Relaxed structures from a DFT study of these cases:
- a 2-atom Pd cluster on TiN(111), with a full layer of NH in the places of the next N
- a single Pd adatom on TiN(111), with a full layer of NH in the places of the next N
- a 3-atom Pd cluster on TiN(111), with a full layer of NH in the places of the next N
- a 4-atom Pd cluster on TiN(111), with a full layer of NH in the places of the next N
- a 5-atom Pd cluster on TiN(111), with a full layer of NH in the places of the next N
- a 6-atom Pd cluster on TiN(111), with a full layer of NH in the places of the next N

They can include metastable forms and reference structures, such as a clean host or a free molecule. Learned potentials proposed many of the starting structures, and made any amorphous part.

A slab (H12N48O12Pd6Ti48), relaxed in PBEsol with the first 48 atoms held:
126
Lattice="10.3475 0 0 -5.1737 8.9612 0 0 0 28.9" pbc="T T F"
O 1.725 0 2
O 6.898 0 2
O -0.862 1.494 2
O 4.311 1.494 2
O 1.725 2.987 2
O 6.898 2.987 2
O -0.862 4.481 2
O 4.311 4.481 2
O -3.449 5.974 2
O 1.725 5.974 2
O -0.862 7.468 2
O 4.311 7.468 2
Ti 3.449 0 2.95
Ti 8.623 0 2.95
Ti 0.862 1.494 2.95
Ti 6.036 1.494 2.95
Ti -1.725 2.987 2.95
Ti 3.449 2.987 2.95
Ti 0.862 4.481 2.95
Ti 6.036 4.481 2.95
Ti -1.725 5.974 2.95
Ti 3.449 5.974 2.95
Ti -4.312 7.468 2.95
Ti 0.862 7.468 2.95
N 0 0 4.17
N 5.174 0 4.17
N 2.587 1.494 4.17
N 7.761 1.494 4.17
N 0 2.987 4.17
N 5.174 2.987 4.17
N -2.587 4.481 4.17
N 2.587 4.481 4.17
N 0 5.974 4.17
N 5.174 5.974 4.17
N -2.587 7.468 4.17
N 2.587 7.468 4.17
Ti 1.725 0 5.389
Ti 6.898 0 5.389
Ti -0.862 1.494 5.389
Ti 4.311 1.494 5.389
Ti 1.725 2.987 5.389
Ti 6.898 2.987 5.389
Ti -0.862 4.481 5.389
Ti 4.311 4.481 5.389
Ti -3.449 5.974 5.389
Ti 1.725 5.974 5.389
Ti -0.862 7.468 5.389
Ti 4.311 7.468 5.389
N 3.451 0.003 6.593
N 0.86 1.493 6.591
N 6.037 1.493 6.597
N 3.448 2.987 6.598
N 8.619 2.987 6.593
N 0.86 4.482 6.591
N 6.037 4.482 6.597
N -1.723 5.976 6.591
N 3.451 5.971 6.593
N -4.311 7.47 6.591
N 0.863 7.466 6.591
N 3.451 8.96 6.591
Ti 0 0 7.808
Ti 2.583 1.492 7.801
Ti 7.765 1.491 7.801
Ti 0.002 2.987 7.799
Ti 5.174 2.987 7.808
Ti -2.583 4.484 7.801
Ti 2.583 4.483 7.801
Ti 0 5.974 7.808
Ti 5.174 5.979 7.801
Ti -2.588 7.466 7.799
Ti 2.586 7.47 7.799
Ti 0 8.957 7.801
N 1.729 0.004 9.007
N 6.896 0.004 9.021
N 4.315 1.5 9.019
N 9.48 1.496 9.007
N 1.729 2.987 9.021
N 6.892 2.987 9.019
N -0.867 4.479 9.007
N 4.315 4.475 9.019
N 1.729 5.971 9.007
N 6.896 5.971 9.021
N -0.861 7.473 9.007
N 4.313 7.463 9.007
Ti 3.45 0.001 10.205
Ti 0.834 1.496 10.219
Ti -1.725 2.987 10.205
Ti 0.834 4.479 10.22
Ti -1.712 6 10.219
Ti 3.45 5.974 10.205
Ti 0.878 7.444 10.219
Ti -4.295 7.492 10.219
Ti 3.462 8.936 10.219
Ti 6.046 1.476 10.265
Ti 3.429 2.987 10.265
Ti 6.046 4.498 10.265
N 5.174 2.987 11.191
N 0 0 11.311
N -0.034 2.987 11.303
N 0 5.974 11.311
N 2.604 7.438 11.303
N -2.57 7.498 11.303
N 2.548 1.486 11.364
N 7.787 1.464 11.364
N -2.561 4.511 11.364
N 2.548 4.489 11.364
N 5.187 6.012 11.364
N 0.013 8.924 11.364
H 0 0 12.335
H 2.48 0.991 12.277
H 8.25 1.653 12.276
H 0.127 2.987 12.318
H 5.173 2.987 12.259
H -2.097 4.323 12.276
H 2.481 4.983 12.277
H 0 5.975 12.335
H 4.793 6.318 12.277
H -2.65 7.358 12.318
H 2.524 7.578 12.318
H -0.382 8.618 12.277
Pd 6.173 1.256 12.902
Pd 3.175 2.987 12.902
Pd 6.173 4.717 12.902
Pd 4.411 1.665 14.696
Pd 6.7 2.987 14.696
Pd 4.411 4.308 14.696
